Relaxed structures from a DFT study of Al(CH3)2 adsorbed on Al/Ni-terminated NiAl(110) precovered with 12.8 Al per nm²

They can include metastable forms and reference structures, such as a clean host or a free molecule. Learned potentials proposed many of the starting structures, and made any amorphous part.

A slab (Al45C2H6Ni32), relaxed in rev-vdW-DF2 with the first 32 atoms held:
85
Lattice="9.9787 0 0 -3.3262 9.408 0 0 0 25" pbc="T T F"
Ni 0 0 6
Al 2.495 0 6
Ni 4.989 0 6
Al 7.484 0 6
Al -0.832 2.352 6
Ni 1.663 2.352 6
Al 4.158 2.352 6
Ni 6.652 2.352 6
Ni -1.663 4.704 6
Al 0.832 4.704 6
Ni 3.326 4.704 6
Al 5.821 4.704 6
Al -2.495 7.056 6
Ni 0 7.056 6
Al 2.495 7.056 6
Ni 4.989 7.056 6
Al 0.832 1.176 8.037
Ni 3.326 1.176 8.037
Al 5.821 1.176 8.037
Ni 8.316 1.176 8.037
Ni 0 3.528 8.037
Al 2.495 3.528 8.037
Ni 4.989 3.528 8.037
Al 7.484 3.528 8.037
Al -0.832 5.88 8.037
Ni 1.663 5.88 8.037
Al 4.158 5.88 8.037
Ni 6.653 5.88 8.037
Ni -1.663 8.232 8.037
Al 0.832 8.232 8.037
Ni 3.326 8.232 8.037
Al 5.821 8.232 8.037
Ni 6.624 2.372 10.048
Al 0.845 4.707 10.026
Al 2.497 7.043 10.026
Ni 0.004 7.053 10.014
Ni 0 0 10.096
Al 7.485 0.018 10.063
Ni 1.664 2.346 10.073
Al 4.152 2.347 10.078
Al 9.13 2.345 10.063
Ni -1.667 4.721 10.061
Ni 3.334 4.698 10.085
Al 5.823 4.711 10.079
Al -2.484 7.086 10.09
Ni 4.996 7.057 10.073
Al -0.857 9.388 10.09
Ni 1.646 9.406 10.061
Ni 0.02 3.58 12.017
Ni 1.718 5.841 12.026
Al -0.807 5.929 12.047
Al 0.793 8.192 12.046
Ni 3.284 8.196 12.018
Ni 3.333 1.132 12.11
Al 5.821 1.15 12.115
Al 0.848 1.227 12.112
Ni 8.299 1.188 12.09
Al 2.505 3.505 12.143
Ni 5.015 3.51 12.087
Al 7.508 3.537 12.115
Al 4.183 5.878 12.143
Ni 6.696 5.888 12.11
Al 5.779 8.2 12.113
Ni -1.744 8.289 12.34
Al 4.078 2.283 14.144
Al -0.679 2.498 14.117
Al 0.639 4.809 14.072
Al 5.86 4.801 14.144
Al 2.33 7.203 14.073
Al 4.071 9.215 14.117
Al -2.242 6.74 14.261
Al -0.448 9.273 14.261
Al -3.265 9.366 14.361
Al 6.714 2.308 14.614
Al 3.265 4.748 14.641
Al 0.22 6.897 15.692
Al -1.938 8.426 16.315
C 0.62 6.604 17.622
H 1.535 5.995 17.696
H -0.191 6.063 18.132
H 0.795 7.548 18.16
C -2.207 8.618 18.254
H -3.116 9.206 18.448
H -2.318 7.635 18.734
H -1.353 9.133 18.718

A slab (Al45C2H6Ni32), relaxed in rev-vdW-DF2 with the first 32 atoms held:
85
Lattice="9.9787 0 0 -3.3262 9.408 0 0 0 25" pbc="T T F"
Ni 0 0 6
Al 2.495 0 6
Ni 4.989 0 6
Al 7.484 0 6
Al -0.832 2.352 6
Ni 1.663 2.352 6
Al 4.158 2.352 6
Ni 6.652 2.352 6
Ni -1.663 4.704 6
Al 0.832 4.704 6
Ni 3.326 4.704 6
Al 5.821 4.704 6
Al -2.495 7.056 6
Ni 0 7.056 6
Al 2.495 7.056 6
Ni 4.989 7.056 6
Al 0.832 1.176 8.037
Ni 3.326 1.176 8.037
Al 5.821 1.176 8.037
Ni 8.316 1.176 8.037
Ni 0 3.528 8.037
Al 2.495 3.528 8.037
Ni 4.989 3.528 8.037
Al 7.484 3.528 8.037
Al -0.832 5.88 8.037
Ni 1.663 5.88 8.037
Al 4.158 5.88 8.037
Ni 6.653 5.88 8.037
Ni -1.663 8.232 8.037
Al 0.832 8.232 8.037
Ni 3.326 8.232 8.037
Al 5.821 8.232 8.037
Al 7.496 0.016 10.055
Ni 9.977 0.001 10.077
Al 9.14 2.342 10.059
Ni 1.665 2.35 10.072
Al 4.168 2.364 10.052
Ni 6.654 2.351 10.077
Al 0.839 4.714 10.059
Ni 3.325 4.705 10.077
Al 5.811 4.692 10.052
Ni 8.313 4.706 10.072
Al 2.483 7.04 10.055
Al -2.487 7.069 10.052
Ni 0.001 7.055 10.077
Ni 4.983 7.06 10.074
Al -0.84 9.395 10.052
Ni 1.669 9.404 10.074
Ni 3.322 1.178 12.025
Ni 0 3.528 12.043
Ni 6.656 5.878 12.025
Ni 3.326 8.232 12.03
Al 0.834 1.18 12.122
Al 5.815 1.172 12.125
Ni 8.321 1.184 12.122
Al 2.492 3.524 12.122
Ni 4.989 3.528 12.102
Al 7.487 3.532 12.122
Al -0.834 5.876 12.122
Ni 1.657 5.872 12.121
Al 4.163 5.883 12.125
Ni -1.663 8.232 12.1
Al 0.833 8.238 12.125
Al 5.819 8.226 12.125
Al 2.576 0.101 14.121
Al 4.088 2.239 14.121
Al -0.753 2.464 14.145
Al 0.753 4.593 14.145
Al 5.891 4.817 14.121
Al 7.402 6.955 14.121
Al 2.561 7.149 14.088
Al 4.091 9.314 14.089
Al 0.005 0.001 14.696
Al 6.65 2.358 14.694
Al 3.329 4.698 14.695
Al -0.005 7.055 14.696
Al 3.324 8.23 16.478
H 4.533 0.322 16.861
H 5.44 6.73 16.861
C 4.704 7.25 17.491
C 1.944 9.21 17.491
H 5.748 0.552 18.145
H 4.226 6.5 18.145
H 5.251 7.946 18.15
H 1.397 8.512 18.149

A slab (Al45C2H6Ni32), relaxed in rev-vdW-DF2 with the first 32 atoms held:
85
Lattice="9.9787 0 0 -3.3262 9.408 0 0 0 25" pbc="T T F"
Ni 0 0 6
Al 2.495 0 6
Ni 4.989 0 6
Al 7.484 0 6
Al -0.832 2.352 6
Ni 1.663 2.352 6
Al 4.158 2.352 6
Ni 6.652 2.352 6
Ni -1.663 4.704 6
Al 0.832 4.704 6
Ni 3.326 4.704 6
Al 5.821 4.704 6
Al -2.495 7.056 6
Ni 0 7.056 6
Al 2.495 7.056 6
Ni 4.989 7.056 6
Al 0.832 1.176 8.037
Ni 3.326 1.176 8.037
Al 5.821 1.176 8.037
Ni 8.316 1.176 8.037
Ni 0 3.528 8.037
Al 2.495 3.528 8.037
Ni 4.989 3.528 8.037
Al 7.484 3.528 8.037
Al -0.832 5.88 8.037
Ni 1.663 5.88 8.037
Al 4.158 5.88 8.037
Ni 6.653 5.88 8.037
Ni -1.663 8.232 8.037
Al 0.832 8.232 8.037
Ni 3.326 8.232 8.037
Al 5.821 8.232 8.037
Al 7.491 0.01 10.044
Al 9.14 2.342 10.044
Al 0.839 4.714 10.044
Al 2.488 7.046 10.044
Al -2.493 7.059 10.047
Al -0.834 9.405 10.047
Ni 4.988 0.009 10.073
Ni 9.977 0.002 10.065
Ni 1.672 2.353 10.073
Al 4.17 2.37 10.086
Ni 6.645 2.357 10.088
Ni 3.334 4.699 10.088
Al 5.808 4.686 10.086
Ni 8.306 4.703 10.073
Ni 4.991 7.047 10.073
Ni 0.002 7.055 10.065
Ni 0 3.528 12.019
Ni -1.663 8.232 12.038
Ni 3.326 8.232 12.018
Ni 3.306 1.146 12.07
Al 0.819 1.177 12.119
Al 5.8 1.165 12.118
Ni 8.315 1.177 12.065
Al 2.491 3.504 12.118
Al 7.488 3.552 12.118
Al -0.818 5.879 12.119
Ni 1.664 5.879 12.065
Al 4.179 5.891 12.117
Ni 6.674 5.91 12.069
Al 0.837 8.22 12.119
Al 5.816 8.244 12.119
Ni 4.989 3.528 12.261
Al 2.497 0.002 14.107
Al -0.771 2.475 14.114
Al 0.772 4.582 14.114
Al 7.483 7.054 14.107
Al 2.59 7.154 14.113
Al 4.063 9.31 14.113
Al 4.005 2.134 14.225
Al 5.975 4.922 14.224
Al 6.611 2.381 14.516
Al 3.369 4.675 14.516
Al 9.914 0.046 14.741
Al 0.066 7.01 14.742
Al 4.993 3.53 16.491
H 7.116 1.997 17.177
H 2.873 5.06 17.186
C 6.333 2.61 17.648
C 3.66 4.452 17.654
H 6.837 3.386 18.249
H 5.774 1.957 18.341
H 3.162 3.677 18.263
H 4.223 5.109 18.34

A slab (Al45C2H6Ni32), relaxed in rev-vdW-DF2 with the first 32 atoms held:
85
Lattice="9.9787 0 0 -3.3262 9.408 0 0 0 25" pbc="T T F"
Ni 0 0 6
Al 2.495 0 6
Ni 4.989 0 6
Al 7.484 0 6
Al -0.832 2.352 6
Ni 1.663 2.352 6
Al 4.158 2.352 6
Ni 6.652 2.352 6
Ni -1.663 4.704 6
Al 0.832 4.704 6
Ni 3.326 4.704 6
Al 5.821 4.704 6
Al -2.495 7.056 6
Ni 0 7.056 6
Al 2.495 7.056 6
Ni 4.989 7.056 6
Al 0.832 1.176 8.037
Ni 3.326 1.176 8.037
Al 5.821 1.176 8.037
Ni 8.316 1.176 8.037
Ni 0 3.528 8.037
Al 2.495 3.528 8.037
Ni 4.989 3.528 8.037
Al 7.484 3.528 8.037
Al -0.832 5.88 8.037
Ni 1.663 5.88 8.037
Al 4.158 5.88 8.037
Ni 6.653 5.88 8.037
Ni -1.663 8.232 8.037
Al 0.832 8.232 8.037
Ni 3.326 8.232 8.037
Al 5.821 8.232 8.037
Al 4.166 2.358 10.027
Al 5.818 4.694 10.027
Ni 0.001 -0.001 10.097
Ni 5.004 0.001 10.071
Al 7.502 0.008 10.069
Ni 6.664 2.344 10.063
Al 9.146 2.332 10.069
Ni 1.664 2.352 10.075
Al 0.834 4.707 10.063
Ni 3.33 4.701 10.075
Ni 8.319 4.69 10.071
Al -2.48 7.063 10.064
Ni 0.006 7.051 10.065
Al 2.492 7.052 10.063
Ni 4.989 7.055 10.074
Al -0.833 9.391 10.064
Ni 3.372 1.209 12.024
Ni 4.966 3.544 12.019
Ni 6.636 5.825 12.025
Al 0.88 1.202 12.115
Al 5.854 1.194 12.108
Ni -0.018 3.528 12.081
Al 2.489 3.534 12.128
Al 7.478 3.491 12.109
Al -0.846 5.878 12.114
Ni 1.657 5.884 12.077
Al 4.15 5.883 12.128
Ni -1.663 8.231 12.128
Al 0.828 8.246 12.114
Ni 3.32 8.248 12.08
Al 5.812 8.178 12.114
Ni 8.392 1.122 12.18
Al 2.632 0.177 14.13
Al 4.204 2.276 14.09
Al 0.778 4.639 14.122
Al 5.908 4.685 14.09
Al 7.362 6.867 14.13
Al 2.537 7.128 14.121
Al -0.843 2.522 14.179
Al 3.992 9.361 14.176
Al -3.292 9.383 14.424
Al 3.334 4.698 14.702
Al -0.064 7.101 14.664
Al 6.599 2.388 15.16
Al 8.422 1.094 16.361
H 5.866 2.909 17.228
C 6.767 2.27 17.31
H -3.143 9.269 17.807
H 6.437 1.403 17.904
H 7.477 2.87 17.902
C 9.272 0.47 18.024
H -0.397 1.322 18.649
H 5.244 9.264 18.61

A slab (Al45C2H6Ni32), relaxed in rev-vdW-DF2 with the first 32 atoms held:
85
Lattice="9.9787 0 0 -3.3262 9.408 0 0 0 25" pbc="T T F"
Ni 0 0 6
Al 2.495 0 6
Ni 4.989 0 6
Al 7.484 0 6
Al -0.832 2.352 6
Ni 1.663 2.352 6
Al 4.158 2.352 6
Ni 6.652 2.352 6
Ni -1.663 4.704 6
Al 0.832 4.704 6
Ni 3.326 4.704 6
Al 5.821 4.704 6
Al -2.495 7.056 6
Ni 0 7.056 6
Al 2.495 7.056 6
Ni 4.989 7.056 6
Al 0.832 1.176 8.037
Ni 3.326 1.176 8.037
Al 5.821 1.176 8.037
Ni 8.316 1.176 8.037
Ni 0 3.528 8.037
Al 2.495 3.528 8.037
Ni 4.989 3.528 8.037
Al 7.484 3.528 8.037
Al -0.832 5.88 8.037
Ni 1.663 5.88 8.037
Al 4.158 5.88 8.037
Ni 6.653 5.88 8.037
Ni -1.663 8.232 8.037
Al 0.832 8.232 8.037
Ni 3.326 8.232 8.037
Al 5.821 8.232 8.037
Ni 4.987 0.002 10.072
Al 7.491 0.01 10.059
Ni 9.977 0.001 10.077
Al 9.135 2.336 10.055
Ni 1.657 2.356 10.074
Al 4.165 2.365 10.052
Ni 6.654 2.352 10.076
Ni -1.657 4.7 10.074
Al 0.843 4.721 10.056
Ni 3.325 4.705 10.077
Al 5.813 4.691 10.052
Al 2.488 7.046 10.059
Al -2.485 7.068 10.051
Ni 0.001 7.055 10.077
Ni 4.992 7.055 10.072
Al -0.841 9.396 10.051
Ni 3.329 1.173 12.025
Ni 0 3.527 12.029
Ni 6.65 5.884 12.024
Ni 3.326 8.233 12.043
Al 0.837 1.179 12.126
Al 5.817 1.172 12.121
Ni 8.309 1.168 12.12
Al 2.493 3.522 12.125
Ni 4.989 3.528 12.103
Al 7.485 3.535 12.125
Al -0.837 5.876 12.125
Ni 1.669 5.888 12.122
Al 4.161 5.885 12.121
Ni -1.663 8.232 12.1
Al 0.835 8.236 12.122
Al 5.818 8.228 12.122
Al 2.563 0.108 14.122
Al 4.072 2.247 14.122
Al -0.769 2.446 14.088
Al 0.766 4.608 14.087
Al 5.905 4.81 14.121
Al 7.419 6.946 14.121
Al 2.577 7.168 14.146
Al 4.077 9.301 14.145
Al 6.642 2.356 14.695
Al 3.333 4.703 14.693
Al 0.003 7.058 14.697
Al 6.652 9.403 14.696
Al 0.002 3.527 16.477
H 2.118 2.027 16.859
H 7.865 5.027 16.861
C 1.381 2.545 17.489
C -1.38 4.505 17.491
H 0.902 1.793 18.139
H 8.051 3.804 18.145
H -0.903 5.251 18.149
H 1.926 3.24 18.15
